Relaxed structures: R-3m RbNdSe2(10-14) on P4mm PbTiO3(100)

2 cells of RbNdSe2(10-14) on 5 of PbTiO3(100), with [1-210] along [02-1]; the film is strained by +2.6% and −3.7% in the plane and +0.6% along its normal. The learned potential PET-MAD placed the film on the substrate, for up to three pairs of terminations. DFT then relaxed up to 6 Å on each side of the interface, with the rest of the substrate held and the rest of the film rigid, and the same atoms of each slab alone.

The strained slab of R-3m RbNdSe2(10-14) alone (12 Nd, 12 Rb and 24 Se atoms), relaxed in r2SCAN+rVV10:
48
Lattice="-7.7907 4.1329 0 -3.8953 -8.2659 0 0 0 30.24" pbc="T T F"
Se -6.295 -5.269 6.942
Se -10.19 -3.203 6.94
Rb -1.526 -0.465 6.918
Rb -5.421 1.599 6.907
Nd -3.504 -4.661 7.375
Nd -7.4 -2.594 7.376
Se -4.543 -1.807 7.353
Se -8.438 0.26 7.353
Se -3.471 -4.553 10.213
Se -7.367 -2.487 10.214
Rb -6.478 -5.903 10.321
Rb -10.373 -3.838 10.318
Nd -4.507 -1.698 10.314
Nd -8.402 0.368 10.314
Se -1.68 -0.987 10.519
Se -5.575 1.079 10.519
Se -4.547 -1.741 13.304
Se -8.443 0.326 13.304
Rb -3.643 -5.135 13.52
Rb -7.539 -3.069 13.52
Nd -1.696 -1 13.52
Nd -5.592 1.067 13.52
Se -6.636 -6.462 13.737
Se -10.531 -4.395 13.737
Se -1.764 -1.001 16.502
Se -5.659 1.066 16.502
Nd -6.704 -6.459 16.718
Nd -10.599 -4.392 16.718
Rb -4.755 -2.329 16.717
Rb -8.651 -0.262 16.717
Se -3.853 -5.721 16.934
Se -7.748 -3.655 16.934
Se -6.707 -6.458 19.773
Se -10.603 -4.391 19.773
Nd -3.87 -5.712 19.982
Nd -7.765 -3.645 19.982
Rb -1.905 -1.518 19.974
Rb -5.8 0.548 19.974
Se -4.901 -2.832 20.088
Se -8.796 -0.765 20.088
Se -3.825 -5.596 22.981
Se -7.721 -3.53 22.981
Nd -4.855 -2.713 23.001
Nd -8.75 -0.646 23.001
Se -2.062 -2.075 23.404
Se -5.957 -0.009 23.404
Rb -2.944 1.346 23.361
Rb -6.84 3.412 23.361

The interface (12 Nd, 75 O, 25 Pb, 12 Rb, 24 Se and 25 Ti atoms), relaxed in r2SCAN+rVV10:
173
Lattice="-7.7907 4.1329 0 -3.8953 -8.2659 0 0 0 50.4" pbc="T T F"
O -7.788 -5.756 6.819
O -3.892 -5.756 6.819
O -7.788 -1.623 6.819
O -3.892 -1.623 6.819
O -7.788 2.51 6.819
O -9.738 -3.665 6.929
O -5.842 -3.665 6.929
O -1.947 -3.665 6.929
O -5.842 0.468 6.929
O -1.947 0.468 6.929
Ti -5.845 -6.03 7.008
Ti -9.741 -1.897 7.008
Ti -5.845 -1.897 7.008
Ti -1.95 -1.897 7.008
Ti -5.845 2.236 7.008
Pb -3.896 -8.19 8.672
Pb -7.791 -4.057 8.672
Pb -3.896 -4.057 8.672
Pb -7.791 0.076 8.672
Pb -3.896 0.076 8.672
O -5.843 -5.753 8.817
O -9.738 -1.62 8.817
O -5.843 -1.62 8.817
O -1.948 -1.62 8.817
O -5.843 2.512 8.817
Ti -5.849 -6.039 10.803
O -7.79 -5.717 10.78
O -3.894 -5.717 10.78
O -9.74 -3.671 10.783
O -5.845 -3.671 10.783
O -1.949 -3.671 10.783
Ti -9.745 -1.906 10.803
Ti -5.849 -1.906 10.803
Ti -1.954 -1.906 10.803
O -7.79 -1.584 10.78
O -3.894 -1.584 10.78
O -5.844 0.461 10.783
O -1.949 0.462 10.783
Ti -5.849 2.227 10.803
O -7.79 2.549 10.78
Pb -3.895 -8.25 12.716
O -5.843 -5.723 12.716
Pb -7.791 -4.117 12.716
Pb -3.895 -4.117 12.716
O -9.738 -1.59 12.716
O -5.843 -1.59 12.716
O -1.948 -1.59 12.716
Pb -7.791 0.016 12.716
Pb -3.895 0.016 12.716
O -5.843 2.542 12.716
Ti -5.843 -6.035 14.664
O -7.791 -5.723 14.664
O -3.895 -5.723 14.664
O -9.738 -3.69 14.664
O -5.843 -3.69 14.664
O -1.948 -3.69 14.664
Ti -9.738 -1.902 14.664
Ti -5.843 -1.902 14.664
Ti -1.948 -1.902 14.664
O -7.791 -1.59 14.664
O -3.895 -1.59 14.664
O -5.843 0.443 14.664
O -1.948 0.443 14.664
Ti -5.843 2.231 14.664
O -7.791 2.542 14.664
Pb -3.895 -8.25 16.612
O -5.843 -5.723 16.612
Pb -7.791 -4.117 16.612
Pb -3.895 -4.117 16.612
O -9.738 -1.59 16.612
O -5.843 -1.59 16.612
O -1.948 -1.59 16.612
Pb -7.791 0.016 16.612
Pb -3.895 0.016 16.612
O -5.843 2.542 16.612
Ti -5.843 -6.035 18.559
O -7.791 -5.723 18.559
O -3.895 -5.723 18.559
O -9.738 -3.69 18.559
O -5.843 -3.69 18.559
O -1.948 -3.69 18.559
Ti -9.738 -1.902 18.559
Ti -5.843 -1.902 18.559
Ti -1.948 -1.902 18.559
O -7.791 -1.59 18.559
O -3.895 -1.59 18.559
O -5.843 0.443 18.559
O -1.948 0.443 18.559
Ti -5.843 2.231 18.559
O -7.791 2.542 18.559
Pb -3.868 -4.11 20.447
O -5.867 -5.71 20.478
Pb -7.791 -4.167 20.48
O -9.731 -1.554 20.482
O -5.834 -1.567 20.484
O -1.945 -1.586 20.51
Pb -7.802 0.033 20.458
Pb -3.886 -0.022 20.482
Pb -0.055 -0.026 20.467
O -5.834 2.515 20.536
Ti -5.83 -6.068 22.446
O -3.845 -5.693 22.356
O -5.802 -3.741 22.428
Ti -9.709 -2.005 22.43
Ti -5.899 -1.962 22.45
O -7.827 -1.562 22.352
O -1.913 0.412 22.368
O -9.714 -3.778 22.468
O -3.914 -1.54 22.523
O -5.872 0.471 22.491
Ti -5.882 2.258 22.515
O -7.791 2.552 22.528
O -7.787 -5.778 22.572
O -1.962 -3.53 22.651
Ti -1.935 -1.698 22.665
Pb -3.817 -4.157 24.115
Pb -7.952 -0.094 24.249
O -5.658 -5.755 24.275
O -9.752 -1.604 24.291
O -5.988 -1.601 24.262
Pb -4.261 -0.067 24.299
Pb -11.52 -3.943 24.373
Pb -7.612 -4.542 24.571
O -1.969 -1.257 24.556
O -5.888 2.435 24.57
Nd -6.104 1.736 27.007
Se -7.205 -5.986 27.145
Nd -2.23 -0.643 27.058
Se -11.141 -3.858 27.281
Rb -8.142 -2.414 27.27
Se -5.086 -1.179 27.375
Se -8.955 0.792 27.399
Rb -4.24 -4.678 27.463
Se -2.201 -0.467 30.088
Se -6.101 1.643 30.1
Rb -7.005 -5.326 30.447
Nd -5.036 -1.125 30.361
Nd -8.913 0.911 30.387
Rb -10.898 -3.275 30.523
Se -3.986 -3.967 30.648
Se -7.879 -1.916 30.617
Se -4.982 -1.095 33.364
Se -8.878 0.972 33.364
Nd -3.938 -3.903 33.58
Nd -7.833 -1.836 33.58
Rb -1.991 0.233 33.58
Rb -5.886 2.299 33.58
Se -6.789 -4.64 33.797
Se -10.684 -2.574 33.797
Se -3.87 -3.901 36.562
Se -7.766 -1.835 36.562
Nd -6.721 -4.643 36.777
Nd -10.617 -2.576 36.777
Rb -4.774 -0.507 36.777
Rb -8.67 1.559 36.777
Se -1.782 0.819 36.994
Se -5.677 2.886 36.994
Se -6.718 -4.644 39.833
Se -10.613 -2.578 39.833
Rb -3.729 -3.384 40.034
Rb -7.625 -1.317 40.034
Nd -1.765 0.809 40.042
Nd -5.66 2.876 40.042
Se -4.629 -0.004 40.148
Se -8.524 2.062 40.148
Se -1.809 0.694 43.041
Se -5.704 2.76 43.041
Nd -4.675 -0.123 43.061
Nd -8.57 1.944 43.061
Rb -6.585 -4.181 43.421
Rb -10.481 -2.115 43.421
Se -3.572 -2.827 43.464
Se -7.468 -0.761 43.464
